Relaxed structures: F-43m CdSe(110) on P2/c ScTaO4(110)

3 cells of CdSe(110) on 2 of ScTaO4(110), with [1-1-2] along [1-10]; the film is strained by −0.4% and −3.7% in the plane and +2.3% along its normal. The learned potential PET-MAD placed the film on the substrate, for up to three pairs of terminations. DFT then relaxed up to 6 Å on each side of the interface, with the rest of the substrate held and the rest of the film rigid, and the same atoms of each slab alone.

The interface (33 Cd, 80 O, 20 Sc, 33 Se and 20 Ta atoms), relaxed in r2SCAN+rVV10:
186
Lattice="-0.1221 7.4342 0 -10.2169 0 0 0 0 56" pbc="T T F"
O -8.853 0.898 6.64
O -3.745 0.898 6.64
O -8.394 4.347 6.704
O -3.286 4.347 6.704
Sc -8.621 6.354 7.273
Sc -3.513 6.354 7.273
Ta -8.872 2.64 7.384
Ta -3.764 2.64 7.384
O -5.492 3.022 7.796
O -0.383 3.022 7.796
O -6.865 6.916 7.894
O -1.757 6.916 7.894
O -7.984 2.359 9.018
O -2.876 2.359 9.018
O -9.606 6.033 9.031
O -4.498 6.033 9.031
Ta -6.19 6.923 9.62
Ta -1.082 6.923 9.62
Sc -6.192 3.192 9.668
Sc -1.083 3.192 9.668
O -5.337 1.213 9.868
O -0.229 1.213 9.868
O -7.102 5.03 9.902
O -1.994 5.03 9.902
O -9.549 3.717 10.719
O -4.441 3.717 10.719
O -7.835 7.325 10.672
O -2.727 7.325 10.672
Sc -8.721 1.682 10.933
Sc -3.613 1.682 10.933
Ta -8.745 5.409 10.934
Ta -3.637 5.409 10.934
O -5.266 6.382 11.464
O -0.158 6.382 11.464
O -6.998 2.675 11.588
O -1.889 2.675 11.588
O -7.994 5.328 12.662
O -2.885 5.328 12.662
O -9.679 1.627 12.762
O -4.571 1.627 12.762
Ta -6.202 2.616 13.297
Ta -1.094 2.616 13.297
Sc -6.263 6.332 13.298
Sc -1.155 6.332 13.298
O -7.125 0.713 13.535
O -2.017 0.713 13.535
O -5.439 4.335 13.502
O -0.331 4.335 13.502
O -7.834 2.98 14.361
O -2.725 2.98 14.361
O -9.642 6.793 14.394
O -4.533 6.793 14.394
Ta -8.757 1.078 14.598
Ta -3.648 1.078 14.598
Sc -8.818 4.796 14.598
Sc -3.709 4.796 14.598
O -5.28 2.066 15.134
O -0.171 2.066 15.134
O -7.087 5.8 15.234
O -1.979 5.8 15.234
O -7.994 0.995 16.328
O -2.885 0.995 16.328
O -9.802 4.729 16.427
O -4.693 4.729 16.427
Sc -6.263 1.999 16.964
Sc -1.155 1.999 16.964
Ta -6.324 5.717 16.963
Ta -1.216 5.717 16.963
O -5.439 0.002 17.168
O -0.331 0.002 17.168
O -7.247 3.815 17.201
O -2.139 3.815 17.201
O -7.956 6.082 18.026
O -2.848 6.082 18.026
O -9.642 2.46 18.059
O -4.533 2.46 18.059
Sc -8.818 0.463 18.263
Sc -3.709 0.463 18.263
Ta -8.879 4.179 18.264
Ta -3.77 4.179 18.264
O -5.402 5.168 18.8
O -0.293 5.168 18.8
O -7.087 1.467 18.9
O -1.979 1.467 18.9
O -8.084 4.111 19.969
O -2.973 4.13 19.976
O -9.812 0.402 20.097
O -4.718 0.402 20.102
Ta -6.329 1.394 20.631
Ta -1.237 1.368 20.631
Sc -6.36 5.113 20.614
Sc -1.252 5.128 20.636
O -5.522 3.082 20.829
O -0.449 3.072 20.834
O -7.362 6.903 20.891
O -2.288 6.894 20.883
O -2.877 1.746 21.659
O -7.979 1.763 21.659
O -9.736 5.574 21.701
O -4.67 5.572 21.741
Sc -8.912 3.588 21.867
Sc -3.753 3.59 21.883
Ta -9 7.301 21.929
Ta -3.931 7.307 21.964
O -0.37 0.74 22.5
O -7.141 4.461 22.506
O -5.477 0.8 22.558
O -1.983 4.476 22.591
O -9.687 3.638 23.713
O -4.491 3.654 23.721
O -3.196 7.236 23.659
O -8.359 7.353 23.68
Ta -6.15 4.309 24.086
Sc -1.335 0.42 24.25
Ta -1.143 4.072 24.224
Sc -6.522 0.504 24.366
O -1.805 2.357 24.637
O -6.093 6.053 24.741
O -6.845 2.838 25.014
O -1.014 5.889 24.983
Se -3.606 5.297 26.923
Se -10.18 3.149 26.979
Se -6.824 0.491 27.135
Cd -7.612 2.973 27.157
Cd -1.024 5.527 27.289
Cd -4.325 0.143 27.667
Cd -0.697 2.048 29.207
Se -3.329 1.826 29.347
Se -6.825 4.274 29.301
Cd -4.197 4.32 29.252
Cd -7.733 6.716 29.335
Se -0.119 6.917 29.285
Se -6.776 0.582 31.484
Cd -4.145 0.605 31.534
Se -10.222 3.131 31.509
Cd -7.598 3.082 31.513
Se -3.458 5.538 31.482
Cd -0.835 5.631 31.483
Se -3.389 1.858 33.704
Cd -0.768 1.878 33.705
Se -6.835 4.336 33.704
Cd -4.214 4.356 33.705
Se -10.282 6.814 33.704
Cd -7.66 6.834 33.705
Se -6.774 0.619 35.914
Cd -4.153 0.639 35.914
Se -10.22 3.097 35.914
Cd -7.599 3.117 35.914
Se -3.45 5.575 35.914
Cd -0.829 5.595 35.914
Se -3.389 1.858 38.124
Cd -0.768 1.878 38.124
Se -6.835 4.336 38.124
Cd -4.214 4.356 38.124
Se -10.282 6.814 38.124
Cd -7.66 6.834 38.124
Se -6.774 0.619 40.333
Cd -4.153 0.639 40.334
Se -10.22 3.097 40.333
Cd -7.599 3.117 40.334
Se -3.45 5.575 40.333
Cd -0.829 5.595 40.334
Se -3.389 1.858 42.543
Cd -0.768 1.878 42.544
Se -6.835 4.336 42.543
Cd -4.214 4.356 42.544
Se -10.282 6.814 42.543
Cd -7.66 6.834 42.544
Cd -4.178 0.598 44.695
Cd -7.625 3.076 44.695
Cd -0.854 5.554 44.695
Se -6.801 0.576 44.792
Se -10.248 3.054 44.792
Se -3.477 5.532 44.792
Se -3.4 1.858 46.883
Se -6.847 4.336 46.883
Se -10.293 6.814 46.883
Cd -0.781 1.884 47.085
Cd -4.228 4.362 47.085
Cd -7.674 6.84 47.085
Cd -4.404 0.234 48.615
Cd -7.85 2.712 48.615
Cd -1.079 5.191 48.615
Se -6.855 0.468 49.369
Se -0.085 2.946 49.369
Se -3.531 5.424 49.369

The strained slab of F-43m CdSe(110) alone (33 Cd and 33 Se atoms), relaxed in r2SCAN+rVV10:
66
Lattice="-0.1221 7.4342 0 -10.2169 0 0 0 0 35.84" pbc="T T F"
Se -6.839 0.477 6.675
Se -0.069 2.955 6.675
Se -3.515 5.433 6.675
Cd -4.387 0.244 7.426
Cd -7.833 2.722 7.426
Cd -1.062 5.2 7.426
Cd -0.767 1.903 8.964
Cd -4.213 4.381 8.964
Cd -7.66 6.859 8.964
Se -3.389 1.874 9.157
Se -6.835 4.352 9.157
Se -10.281 6.83 9.157
Se -6.78 0.591 11.255
Cd -4.153 0.611 11.346
Se -10.227 3.069 11.255
Cd -7.6 3.089 11.346
Se -3.456 5.547 11.255
Cd -0.829 5.567 11.346
Se -3.372 1.874 13.501
Cd -0.751 1.894 13.501
Se -6.819 4.352 13.501
Cd -4.197 4.372 13.501
Se -10.265 6.83 13.501
Cd -7.644 6.85 13.501
Se -6.757 0.635 15.71
Cd -4.136 0.655 15.711
Se -10.204 3.113 15.71
Cd -7.583 3.133 15.711
Se -3.433 5.591 15.71
Cd -0.812 5.611 15.711
Se -3.372 1.874 17.92
Cd -0.751 1.894 17.921
Se -6.819 4.352 17.92
Cd -4.197 4.372 17.921
Se -10.265 6.83 17.92
Cd -7.644 6.85 17.921
Se -6.757 0.635 20.13
Cd -4.136 0.655 20.131
Se -10.204 3.113 20.13
Cd -7.583 3.133 20.131
Se -3.433 5.591 20.13
Cd -0.812 5.611 20.131
Se -3.372 1.874 22.34
Cd -0.751 1.894 22.34
Se -6.819 4.352 22.34
Cd -4.197 4.372 22.34
Se -10.265 6.83 22.34
Cd -7.644 6.85 22.34
Cd -4.162 0.614 24.492
Cd -7.608 3.092 24.492
Cd -0.838 5.57 24.492
Se -6.785 0.592 24.588
Se -10.231 3.07 24.588
Se -3.461 5.548 24.588
Se -3.384 1.874 26.679
Se -6.83 4.352 26.679
Se -10.276 6.83 26.679
Cd -0.764 1.9 26.881
Cd -4.211 4.378 26.881
Cd -7.657 6.856 26.881
Cd -4.387 0.25 28.411
Cd -7.833 2.728 28.411
Cd -1.063 5.207 28.411
Se -6.838 0.484 29.165
Se -0.068 2.962 29.165
Se -3.514 5.44 29.165
